Relaxed structures from a DFT study of Ru on Ge's site in Ge (Fd-3m)

They can include metastable forms and reference structures, such as a clean host or a free molecule. Learned potentials proposed many of the starting structures, and made any amorphous part.

A periodic cell (Ge255Ru), relaxed in HSE06:
256
Lattice="-11.372 11.372 11.372 11.372 -11.372 11.372 11.372 11.372 -11.372" pbc="T T T"
Ge 8.531 8.531 -8.531
Ge 7.108 7.109 -7.108
Ge 12.794 7.107 -7.107
Ge 9.949 9.957 -7.114
Ge 7.114 12.793 -7.114
Ge 8.529 5.687 -5.687
Ge 14.216 5.686 -5.685
Ge 5.686 8.53 -5.687
Ge 11.374 8.534 -5.691
Ge 8.531 11.374 -5.688
Ge 5.691 14.217 -5.691
Ge 7.107 4.265 -4.265
Ge 12.793 4.264 -4.264
Ge 4.265 7.108 -4.265
Ge 9.95 7.111 -4.268
Ge 7.108 9.951 -4.266
Ge 4.267 12.793 -4.268
Ge 2.831 2.847 -2.831
Ge 8.528 2.843 -2.843
Ge 14.216 2.843 -2.843
Ge 5.687 5.687 -2.844
Ge 11.373 5.688 -2.845
Ge 2.844 8.53 -2.844
Ge 8.529 8.53 -2.844
Ge 5.687 11.373 -2.844
Ge 2.845 14.216 -2.845
Ge 7.106 1.423 -1.42
Ge 12.794 1.421 -1.423
Ge 1.371 1.472 -1.371
Ge 4.263 4.267 -1.424
Ge 9.949 4.266 -1.423
Ge 15.638 4.263 -1.42
Ge 1.424 7.106 -1.424
Ge 7.107 7.108 -1.422
Ge 12.793 7.107 -1.421
Ge 4.264 9.951 -1.422
Ge 9.951 9.951 -1.422
Ge 1.422 12.793 -1.423
Ge 7.108 12.794 -1.422
Ge 4.264 15.637 -1.421
Ge 1.42 18.481 -1.42
Ge 2.831 0.012 0.004
Ge 8.528 0 0
Ge 14.216 0 0
Ge 19.913 0.012 -0.004
Ru 0 2.843 0
Ge 5.681 2.843 0
Ge 11.372 2.843 0
Ge 17.063 2.843 0
Ge 2.831 5.674 -0.004
Ge 8.528 5.686 0
Ge 14.216 5.686 0
Ge 0 8.524 0
Ge 5.681 8.524 -0.002
Ge 11.372 8.529 0
Ge 2.842 11.371 0
Ge 8.527 11.37 -0.001
Ge 0 14.215 0
Ge 5.686 14.215 0
Ge 2.842 17.059 0
Ge 0 19.906 0
Ge 1.424 -1.42 1.424
Ge 7.107 -1.421 1.422
Ge 12.793 -1.421 1.421
Ge 18.486 -1.415 1.422
Ge 4.263 1.419 1.424
Ge 9.949 1.421 1.422
Ge 15.638 1.423 1.42
Ge -1.371 1.472 1.371
Ge 1.371 4.214 1.371
Ge 7.106 4.263 1.42
Ge 12.794 4.266 1.422
Ge -1.424 7.106 1.424
Ge 4.258 7.101 1.422
Ge 9.95 7.107 1.421
Ge 1.42 9.949 1.42
Ge 7.104 9.948 1.422
Ge -1.423 12.793 1.422
Ge 4.264 12.794 1.421
Ge 1.422 15.637 1.422
Ge -1.42 18.481 1.42
Ge 2.844 -2.844 2.844
Ge 8.529 -2.844 2.844
Ge 14.216 -2.842 2.842
Ge 0.004 0.012 2.831
Ge 5.687 -0.001 2.844
Ge 11.373 -0.002 2.845
Ge 17.06 0.002 2.841
Ge -2.831 2.847 2.831
Ge 2.831 2.839 2.831
Ge 8.528 2.843 2.843
Ge 14.216 2.843 2.843
Ge -0.004 5.674 2.831
Ge 5.684 5.684 2.841
Ge 11.371 5.688 2.845
Ge -2.844 8.53 2.844
Ge 2.841 8.527 2.841
Ge 8.528 8.528 2.842
Ge 0 11.371 2.843
Ge 5.685 11.371 2.842
Ge -2.845 14.216 2.845
Ge 2.845 14.214 2.845
Ge 0 17.059 2.843
Ge 7.108 -4.265 4.266
Ge 12.794 -4.264 4.264
Ge 4.265 -1.422 4.265
Ge 9.95 -1.424 4.267
Ge 15.638 -1.421 4.264
Ge 1.424 1.419 4.263
Ge 7.107 1.421 4.265
Ge 12.793 1.422 4.264
Ge -1.424 4.267 4.263
Ge 4.257 4.266 4.258
Ge 9.95 4.264 4.264
Ge 15.636 4.265 4.265
Ge -4.265 7.108 4.265
Ge 1.422 7.101 4.258
Ge 7.106 7.107 4.264
Ge 12.794 7.111 4.268
Ge 4.264 9.949 4.264
Ge -1.422 9.951 4.265
Ge 9.95 9.951 4.264
Ge -4.268 12.793 4.267
Ge 1.421 12.793 4.264
Ge 7.107 12.793 4.264
Ge -1.421 15.637 4.264
Ge 4.267 15.637 4.268
Ge 8.531 -5.688 5.688
Ge 14.216 -5.685 5.685
Ge 5.686 -2.844 5.687
Ge 11.374 -2.848 5.691
Ge 2.844 -0.001 5.687
Ge 8.529 -0.001 5.687
Ge 14.216 0.001 5.685
Ge 0 2.843 5.681
Ge 5.681 2.841 5.681
Ge 11.372 2.843 5.686
Ge -2.844 5.687 5.687
Ge 2.841 5.684 5.684
Ge 8.528 5.686 5.685
Ge 14.214 5.687 5.687
Ge -5.687 8.53 5.687
Ge -0.003 8.524 5.681
Ge 5.685 8.528 5.685
Ge 11.37 8.534 5.691
Ge -2.844 11.373 5.687
Ge 2.842 11.371 5.685
Ge 8.528 11.371 5.685
Ge -5.691 14.217 5.691
Ge 0 14.215 5.686
Ge 5.691 14.213 5.691
Ge 7.114 -7.107 7.114
Ge 12.796 -7.105 7.109
Ge 4.266 -4.265 7.108
Ge 9.949 -4.271 7.114
Ge 1.422 -1.422 7.108
Ge 7.108 -1.423 7.108
Ge 12.794 -1.421 7.107
Ge -1.42 1.423 7.106
Ge 4.264 1.421 7.108
Ge 9.951 1.422 7.108
Ge -4.265 4.265 7.108
Ge 1.42 4.263 7.106
Ge 7.104 4.265 7.104
Ge 12.793 4.265 7.108
Ge -7.108 7.109 7.108
Ge -1.422 7.108 7.108
Ge 4.264 7.107 7.106
Ge 9.95 7.108 7.107
Ge 1.422 9.948 7.104
Ge -4.266 9.951 7.108
Ge 7.107 9.95 7.107
Ge -7.114 12.793 7.114
Ge -1.422 12.794 7.108
Ge 4.264 12.793 7.107
Ge 9.948 12.791 7.109
Ge 8.541 -8.533 8.541
Ge 5.688 -5.688 8.531
Ge 11.376 -5.698 8.541
Ge 2.844 -2.844 8.53
Ge 8.531 -2.845 8.531
Ge 0 0 8.528
Ge 5.687 -0.001 8.529
Ge 11.372 -0.001 8.529
Ge -2.843 2.843 8.528
Ge 2.842 2.843 8.528
Ge 8.527 2.842 8.527
Ge -5.687 5.687 8.529
Ge 0 5.686 8.528
Ge 5.684 5.686 8.528
Ge 11.372 5.687 8.529
Ge -8.531 8.531 8.531
Ge -2.844 8.53 8.529
Ge 2.842 8.528 8.528
Ge 8.528 8.528 8.528
Ge -5.688 11.374 8.531
Ge -0.001 11.37 8.527
Ge 5.685 11.371 8.528
Ge 7.114 -4.271 9.95
Ge 4.267 -1.424 9.95
Ge 1.422 1.421 9.95
Ge -1.423 4.266 9.95
Ge 9.949 4.266 9.949
Ge -4.268 7.111 9.95
Ge 7.107 7.107 9.95
Ge -7.115 9.957 9.95
Ge 4.264 9.951 9.95
Ge 9.948 9.952 9.948
Ge 7.109 12.791 9.948
Ge 10.001 -7.158 10.001
Ge 9.952 -1.423 9.952
Ge 7.108 1.422 9.951
Ge 4.264 4.264 9.95
Ge 1.421 7.107 9.95
Ge -1.422 9.951 9.951
Ge 8.541 -5.698 11.376
Ge 5.691 -2.848 11.374
Ge 2.845 -0.002 11.373
Ge 8.529 -0.001 11.372
Ge 0 2.843 11.372
Ge 5.686 2.843 11.372
Ge -2.845 5.688 11.373
Ge 2.845 5.688 11.371
Ge 8.529 5.687 11.372
Ge -5.691 8.534 11.374
Ge 0 8.529 11.372
Ge 5.691 8.534 11.37
Ge 7.109 -7.105 12.796
Ge 4.264 -4.264 12.794
Ge 1.421 -1.421 12.794
Ge 7.107 -1.421 12.794
Ge -1.423 1.421 12.794
Ge 4.264 1.422 12.794
Ge -4.264 4.264 12.794
Ge 1.422 4.266 12.794
Ge 7.108 4.265 12.793
Ge -7.108 7.108 12.794
Ge -1.421 7.107 12.794
Ge 4.267 7.111 12.794
Ge 5.685 -5.685 14.216
Ge 2.842 -2.842 14.216
Ge 0 0 14.216
Ge 5.685 0.001 14.216
Ge -2.843 2.843 14.216
Ge 2.843 2.843 14.216
Ge -5.685 5.686 14.216
Ge 0 5.686 14.216
Ge 5.687 5.687 14.214
Ge 4.264 -1.421 15.638
Ge 1.42 1.423 15.638
Ge -1.42 4.263 15.638
Ge 4.264 4.265 15.636
Ge 2.841 0.002 17.06
Ge 0 2.843 17.063
Ge 1.422 -1.415 18.486
Ge -0.004 0.012 19.913

A periodic cell (Ge255Ru, charge -1, net moment 1 μB), relaxed in HSE06:
256
Lattice="-11.372 11.372 11.372 11.372 -11.372 11.372 11.372 11.372 -11.372" pbc="T T T"
Ge 8.527 8.536 -8.528
Ge 8.469 14.212 -8.47
Ge 7.108 7.111 -7.108
Ge 12.795 7.119 -7.111
Ge 9.95 9.96 -7.11
Ge 7.064 12.789 -7.065
Ge 8.531 5.689 -5.688
Ge 14.215 5.692 -5.688
Ge 5.684 8.529 -5.684
Ge 11.37 8.535 -5.687
Ge 8.522 11.37 -5.68
Ge 5.657 14.216 -5.657
Ge 7.111 4.266 -4.268
Ge 12.794 4.267 -4.266
Ge 4.264 7.106 -4.264
Ge 9.951 7.11 -4.265
Ge 7.105 9.949 -4.259
Ge 7.102 15.638 -4.26
Ge 4.244 12.793 -4.244
Ge 8.528 2.842 -2.844
Ge 14.217 2.845 -2.844
Ge 5.689 5.686 -2.843
Ge 11.372 5.686 -2.843
Ge 2.839 8.523 -2.839
Ge 8.529 8.529 -2.839
Ge 5.681 11.37 -2.837
Ge 2.829 14.218 -2.829
Ge 8.527 14.214 -2.842
Ge 1.452 1.529 -1.452
Ge 7.104 1.423 -1.421
Ge 12.794 1.421 -1.423
Ge 18.487 1.42 -1.419
Ge 4.262 4.267 -1.431
Ge 9.949 4.265 -1.421
Ge 15.641 4.261 -1.419
Ge 1.425 7.09 -1.425
Ge 7.108 7.107 -1.42
Ge 12.794 7.107 -1.421
Ge 4.261 9.945 -1.419
Ge 9.951 9.952 -1.421
Ge 1.415 12.79 -1.415
Ge 7.105 12.794 -1.42
Ge 4.26 15.64 -1.417
Ge 1.418 18.491 -1.418
Ge 2.829 0.033 -0.027
Ge 8.527 0.001 0.001
Ge 14.216 0.001 0
Ge 19.914 0.033 0.028
Ru -0.001 2.71 0
Ge 5.677 2.843 -0.003
Ge 11.371 2.842 0.001
Ge 17.066 2.843 0.004
Ge 2.812 5.648 0.007
Ge 8.526 5.684 0.003
Ge 14.216 5.684 -0.001
Ge -0.001 8.509 0.001
Ge 5.677 8.519 0.003
Ge 11.371 8.529 0.001
Ge 2.839 11.367 0.003
Ge 8.525 11.37 0.001
Ge -0.001 14.217 0.001
Ge 5.683 14.216 0.002
Ge 2.84 17.066 0.002
Ge -0.001 19.922 0.001
Ge 1.313 4.162 1.314
Ge 1.413 -1.384 1.414
Ge 7.106 -1.421 1.424
Ge 12.793 -1.42 1.421
Ge 18.482 -1.412 1.422
Ge 4.255 1.42 1.421
Ge 9.948 1.422 1.425
Ge 15.638 1.423 1.422
Ge 7.102 4.261 1.42
Ge 12.794 4.264 1.422
Ge -1.426 7.09 1.426
Ge 4.249 7.087 1.413
Ge 9.949 7.107 1.422
Ge 15.635 7.107 1.422
Ge 1.418 9.939 1.419
Ge 7.102 9.946 1.422
Ge -1.416 12.79 1.416
Ge 4.262 12.792 1.422
Ge 9.947 12.794 1.423
Ge 1.422 15.641 1.423
Ge -1.419 18.491 1.419
Ge -1.453 1.529 1.453
Ge 2.832 -2.82 2.834
Ge 8.528 -2.844 2.845
Ge 14.211 -2.843 2.843
Ge -0.028 0.033 2.83
Ge 5.682 0.004 2.84
Ge 11.37 -0.002 2.847
Ge 2.808 2.848 2.809
Ge 8.526 2.845 2.845
Ge 14.214 2.842 2.845
Ge 0.006 5.648 2.813
Ge 5.679 5.683 2.841
Ge 11.371 5.686 2.844
Ge 17.054 5.686 2.844
Ge -2.841 8.523 2.841
Ge 2.84 8.516 2.841
Ge 8.526 8.528 2.844
Ge 0.002 11.367 2.841
Ge 5.683 11.37 2.844
Ge -2.831 14.218 2.831
Ge 2.845 14.216 2.846
Ge 0.001 17.066 2.841
Ge 17.052 -0.002 2.85
Ge 4.245 4.257 4.246
Ge -4.245 12.793 4.245
Ge 7.109 -4.267 4.269
Ge 12.792 -4.265 4.264
Ge 4.263 -1.417 4.264
Ge 9.95 -1.426 4.27
Ge 15.631 -1.423 4.267
Ge 1.419 1.42 4.257
Ge 7.105 1.42 4.266
Ge 12.791 1.422 4.267
Ge -1.432 4.267 4.263
Ge 9.948 4.267 4.267
Ge 15.632 4.266 4.27
Ge -4.265 7.106 4.265
Ge 1.412 7.087 4.25
Ge 7.103 7.105 4.263
Ge 12.791 7.11 4.266
Ge -1.42 9.945 4.263
Ge 4.261 9.943 4.262
Ge 9.948 9.951 4.266
Ge 1.421 12.792 4.263
Ge 7.106 12.792 4.267
Ge -1.418 15.64 4.261
Ge 4.269 15.638 4.27
Ge 8.531 -5.689 5.693
Ge 11.369 -2.853 5.695
Ge 5.684 -2.842 5.686
Ge 2.839 0.004 5.684
Ge 8.527 -0.002 5.689
Ge 14.209 -0.002 5.691
Ge -0.004 2.843 5.678
Ge 5.676 2.844 5.677
Ge 11.37 2.844 5.689
Ge -2.844 5.686 5.69
Ge 2.84 5.683 5.68
Ge 8.528 5.692 5.689
Ge 14.211 5.689 5.689
Ge -5.685 8.529 5.685
Ge 0.001 8.519 5.678
Ge 5.686 8.53 5.688
Ge 11.373 8.535 5.688
Ge -2.839 11.37 5.682
Ge 2.843 11.37 5.684
Ge 8.531 11.376 5.69
Ge -5.658 14.216 5.658
Ge 0.001 14.216 5.684
Ge 5.695 14.216 5.696
Ge 7.126 -7.115 7.127
Ge 12.803 -7.105 7.11
Ge 4.268 -4.267 7.11
Ge 9.959 -4.285 7.123
Ge 1.423 -1.421 7.107
Ge 7.11 -1.429 7.111
Ge 12.791 -1.427 7.11
Ge -1.422 1.423 7.106
Ge 4.264 1.42 7.107
Ge 9.95 1.42 7.11
Ge 1.419 4.261 7.103
Ge 7.101 4.266 7.103
Ge 12.789 4.268 7.112
Ge -7.109 7.111 7.109
Ge -1.422 7.107 7.109
Ge 4.262 7.105 7.104
Ge 9.948 7.119 7.113
Ge -4.26 9.949 7.106
Ge 1.42 9.946 7.103
Ge 7.107 9.955 7.109
Ge -7.066 12.789 7.066
Ge -1.421 12.794 7.106
Ge 4.265 12.792 7.107
Ge 5.692 -5.689 8.532
Ge 8.531 -2.856 8.532
Ge 2.844 -2.844 8.529
Ge -0.001 0.001 8.528
Ge 5.687 -0.002 8.529
Ge 11.368 -0.005 8.533
Ge 2.844 2.845 8.527
Ge 8.526 2.844 8.527
Ge -5.689 5.689 8.533
Ge 0.001 5.684 8.528
Ge 5.688 5.692 8.529
Ge 11.37 5.694 8.532
Ge -8.529 8.536 8.529
Ge -2.84 8.529 8.53
Ge 2.843 8.528 8.528
Ge 8.538 8.552 8.539
Ge -5.681 11.37 8.523
Ge 0 11.37 8.526
Ge 5.688 11.376 8.533
Ge -8.471 14.213 8.471
Ge 8.563 -8.524 8.564
Ge 11.365 -5.724 8.56
Ge 1.423 1.421 9.95
Ge 4.266 4.267 9.95
Ge 9.948 4.269 9.95
Ge 7.111 7.119 9.949
Ge 4.265 9.951 9.949
Ge 7.122 -4.285 9.96
Ge 4.269 -1.426 9.952
Ge 9.952 -1.433 9.954
Ge 7.109 1.42 9.951
Ge -1.422 4.264 9.95
Ge -4.266 7.11 9.952
Ge 1.421 7.107 9.95
Ge -7.111 9.959 9.951
Ge -1.422 9.952 9.952
Ge 9.958 9.988 9.959
Ge 10.057 -7.21 10.059
Ge 8.559 -5.724 11.366
Ge 5.693 -2.853 11.371
Ge 2.845 -0.002 11.372
Ge 8.531 -0.005 11.37
Ge -0.001 2.842 11.373
Ge 5.688 2.844 11.371
Ge -2.844 5.686 11.373
Ge 2.843 5.686 11.372
Ge 8.53 5.694 11.371
Ge -5.688 8.535 11.371
Ge -0.001 8.529 11.373
Ge 5.687 8.535 11.374
Ge 7.109 -7.105 12.804
Ge 1.42 -1.42 12.794
Ge 7.109 -1.427 12.792
Ge 4.266 1.422 12.793
Ge -4.268 4.267 12.796
Ge 1.421 4.265 12.795
Ge 7.111 4.268 12.79
Ge -7.113 7.119 12.796
Ge -1.422 7.107 12.795
Ge 4.264 7.11 12.793
Ge 2.842 -2.843 14.212
Ge -0.001 0.001 14.217
Ge 5.69 -0.002 14.211
Ge -2.845 2.845 14.218
Ge 2.844 2.842 14.215
Ge -5.69 5.692 14.216
Ge -0.003 5.684 14.217
Ge 5.687 5.689 14.212
Ge 4.266 -1.423 15.632
Ge 1.421 1.423 15.639
Ge -1.42 4.261 15.642
Ge 4.268 4.266 15.633
Ge 2.849 -0.002 17.053
Ge 0.002 2.843 17.067
Ge 2.843 5.686 17.055
Ge 1.421 -1.413 18.483
Ge -1.421 1.42 18.489
Ge 0.027 0.033 19.915

A periodic cell (Ge255Ru), relaxed in r2SCAN:
256
Lattice="-11.352 11.352 11.352 11.352 -11.352 11.352 11.352 11.352 -11.352" pbc="T T T"
Ge 8.514 8.515 -8.515
Ge 7.094 7.096 -7.095
Ge 12.77 7.095 -7.094
Ge 9.931 9.938 -7.1
Ge 7.099 12.77 -7.1
Ge 8.513 5.676 -5.677
Ge 14.189 5.675 -5.674
Ge 5.675 8.514 -5.676
Ge 11.353 8.518 -5.679
Ge 8.514 11.353 -5.677
Ge 5.678 14.192 -5.679
Ge 7.094 4.257 -4.257
Ge 12.77 4.256 -4.256
Ge 4.256 7.095 -4.257
Ge 9.931 7.097 -4.259
Ge 7.094 9.933 -4.257
Ge 4.258 12.77 -4.259
Ge 2.826 2.84 -2.826
Ge 8.512 2.838 -2.837
Ge 14.19 2.838 -2.837
Ge 5.675 5.677 -2.838
Ge 11.352 5.677 -2.839
Ge 2.838 8.515 -2.838
Ge 8.513 8.515 -2.838
Ge 5.676 11.352 -2.838
Ge 2.838 14.191 -2.839
Ge 7.092 1.421 -1.417
Ge 12.771 1.418 -1.419
Ge 1.367 1.469 -1.368
Ge 4.254 4.259 -1.421
Ge 9.931 4.258 -1.419
Ge 15.61 4.255 -1.417
Ge 1.42 7.093 -1.421
Ge 7.094 7.095 -1.419
Ge 12.77 7.095 -1.418
Ge 4.256 9.933 -1.419
Ge 9.932 9.933 -1.418
Ge 1.419 12.77 -1.419
Ge 7.094 12.771 -1.419
Ge 4.255 15.609 -1.418
Ge 1.416 18.449 -1.417
Ge 2.826 0.011 0.002
Ge 8.512 0 0
Ge 14.19 0 0.001
Ge 19.876 0.011 -0.001
Ru -0.001 2.838 0
Ge 5.669 2.838 0
Ge 11.351 2.838 0
Ge 17.032 2.838 0
Ge 2.826 5.665 -0.001
Ge 8.512 5.676 0.001
Ge 14.19 5.676 0
Ge -0.001 8.509 0
Ge 5.671 8.51 -0.002
Ge 11.351 8.514 0.001
Ge 2.836 11.351 0.001
Ge 8.511 11.351 0
Ge -0.001 14.19 0
Ge 5.675 14.19 0.001
Ge 2.836 17.029 0
Ge -0.001 19.872 0
Ge 1.42 -1.417 1.422
Ge 7.094 -1.419 1.42
Ge 12.77 -1.419 1.419
Ge 18.451 -1.414 1.421
Ge 4.254 1.417 1.422
Ge 9.931 1.418 1.42
Ge 15.61 1.421 1.418
Ge -1.37 1.47 1.369
Ge 1.367 4.207 1.369
Ge 7.092 4.255 1.418
Ge 12.771 4.258 1.42
Ge -1.423 7.093 1.422
Ge 4.251 7.09 1.421
Ge 9.932 7.095 1.419
Ge 1.416 9.931 1.418
Ge 7.091 9.931 1.42
Ge -1.421 12.77 1.42
Ge 4.255 12.771 1.419
Ge 9.931 12.77 1.421
Ge 1.419 15.61 1.42
Ge -1.418 18.449 1.418
Ge 2.838 -2.839 2.839
Ge 8.513 -2.839 2.839
Ge 14.189 -2.837 2.838
Ge 0 0.011 2.827
Ge 5.675 -0.001 2.839
Ge 11.352 -0.001 2.84
Ge 17.028 0.001 2.837
Ge -2.828 2.84 2.827
Ge 2.826 2.836 2.827
Ge 8.512 2.838 2.838
Ge 14.19 2.838 2.838
Ge -0.003 5.665 2.827
Ge 5.673 5.675 2.837
Ge 11.35 5.677 2.84
Ge -2.84 8.515 2.839
Ge 2.836 8.513 2.837
Ge 8.512 8.513 2.838
Ge -0.001 11.351 2.838
Ge 5.674 11.351 2.838
Ge -2.841 14.191 2.84
Ge 2.838 14.189 2.84
Ge -0.002 17.029 2.838
Ge 7.094 -4.257 4.258
Ge 12.77 -4.257 4.257
Ge 4.256 -1.419 4.257
Ge 9.931 -1.421 4.26
Ge 15.608 -1.419 4.257
Ge 1.42 1.417 4.255
Ge 7.094 1.418 4.257
Ge 12.77 1.42 4.257
Ge -1.423 4.259 4.255
Ge 4.251 4.258 4.252
Ge 9.932 4.256 4.257
Ge 15.608 4.257 4.258
Ge -4.258 7.095 4.258
Ge 1.419 7.09 4.252
Ge 7.093 7.095 4.257
Ge 12.771 7.097 4.26
Ge -1.421 9.933 4.258
Ge 4.255 9.932 4.257
Ge 9.931 9.933 4.258
Ge -4.261 12.77 4.26
Ge 1.417 12.771 4.257
Ge 7.094 12.77 4.257
Ge -1.42 15.609 4.257
Ge 4.258 15.61 4.26
Ge 8.514 -5.677 5.678
Ge 14.19 -5.675 5.676
Ge 5.675 -2.838 5.677
Ge 11.353 -2.842 5.68
Ge 2.838 -0.001 5.677
Ge 8.513 0 5.678
Ge 14.189 0.001 5.675
Ge -0.001 2.838 5.671
Ge 5.671 2.836 5.673
Ge 11.351 2.838 5.676
Ge -2.84 5.677 5.677
Ge 2.836 5.675 5.675
Ge 8.512 5.675 5.675
Ge 14.188 5.676 5.678
Ge -5.678 8.514 5.677
Ge -0.004 8.51 5.673
Ge 5.675 8.514 5.676
Ge 11.348 8.517 5.68
Ge -2.84 11.353 5.678
Ge 2.836 11.351 5.675
Ge 8.512 11.351 5.676
Ge -5.681 14.192 5.68
Ge -0.001 14.19 5.676
Ge 5.678 14.188 5.68
Ge 7.099 -7.094 7.101
Ge 12.772 -7.093 7.098
Ge 4.256 -4.257 7.096
Ge 9.931 -4.262 7.101
Ge 1.418 -1.419 7.096
Ge 7.094 -1.42 7.096
Ge 12.77 -1.419 7.095
Ge -1.418 1.421 7.093
Ge 4.256 1.419 7.095
Ge 9.932 1.419 7.096
Ge -4.258 4.257 7.096
Ge 1.416 4.255 7.093
Ge 7.092 4.258 7.093
Ge 12.769 4.257 7.096
Ge -7.096 7.096 7.096
Ge -1.421 7.095 7.096
Ge 4.256 7.095 7.095
Ge 9.931 7.095 7.095
Ge -4.259 9.933 7.096
Ge 1.419 9.931 7.093
Ge 7.094 9.933 7.096
Ge -7.101 12.77 7.101
Ge -1.42 12.771 7.096
Ge 4.256 12.77 7.095
Ge 9.929 12.769 7.098
Ge 8.524 -8.515 8.525
Ge 5.676 -5.677 8.516
Ge 11.352 -5.687 8.525
Ge 2.837 -2.839 8.515
Ge 8.514 -2.839 8.516
Ge -0.002 0 8.514
Ge 5.676 -0.001 8.515
Ge 11.35 -0.001 8.515
Ge -2.839 2.838 8.514
Ge 2.836 2.838 8.514
Ge 8.511 2.837 8.513
Ge -5.678 5.676 8.515
Ge -0.001 5.675 8.514
Ge 5.674 5.675 8.514
Ge 11.351 5.677 8.515
Ge -8.516 8.515 8.516
Ge -2.84 8.515 8.515
Ge 2.836 8.513 8.514
Ge 8.512 8.513 8.514
Ge -5.679 11.353 8.516
Ge -0.002 11.351 8.513
Ge 5.674 11.351 8.514
Ge 7.099 -4.262 9.932
Ge 4.258 -1.421 9.933
Ge 9.933 -1.421 9.935
Ge 1.419 1.418 9.932
Ge 7.094 1.419 9.934
Ge -1.421 4.258 9.932
Ge 4.255 4.256 9.933
Ge 9.931 4.258 9.933
Ge -4.26 7.097 9.933
Ge 1.417 7.095 9.933
Ge 7.094 7.095 9.933
Ge -7.101 9.938 9.932
Ge -1.42 9.933 9.934
Ge 4.256 9.933 9.933
Ge 9.929 9.935 9.931
Ge 7.096 12.769 9.931
Ge 9.982 -7.145 9.984
Ge 8.524 -5.687 11.354
Ge 5.678 -2.842 11.355
Ge 2.838 -0.001 11.353
Ge 8.513 -0.001 11.352
Ge -0.001 2.838 11.352
Ge 5.675 2.838 11.352
Ge -2.841 5.677 11.353
Ge 2.838 5.677 11.352
Ge 8.513 5.677 11.353
Ge -5.681 8.517 11.355
Ge -0.001 8.514 11.352
Ge 5.678 8.518 11.35
Ge 7.096 -7.093 12.774
Ge 4.256 -4.257 12.772
Ge 1.417 -1.419 12.772
Ge 7.094 -1.419 12.772
Ge 4.255 1.42 12.771
Ge -4.258 4.256 12.772
Ge 1.419 4.258 12.773
Ge 7.094 4.257 12.771
Ge -7.096 7.095 12.772
Ge -1.42 7.095 12.771
Ge 4.258 7.097 12.772
Ge 5.674 -5.675 14.191
Ge 2.836 -2.837 14.191
Ge -0.001 0 14.191
Ge 5.674 0 14.191
Ge -2.839 2.838 14.191
Ge 2.836 2.838 14.191
Ge -5.676 5.675 14.191
Ge -0.002 5.676 14.191
Ge 5.676 5.676 14.19
Ge 4.256 -1.419 15.61
Ge 1.416 1.421 15.612
Ge -1.418 4.255 15.612
Ge 4.256 4.258 15.609
Ge 2.836 0.001 17.03
Ge -0.001 2.838 17.034
Ge 1.419 -1.414 18.453
Ge -0.003 0.011 19.877
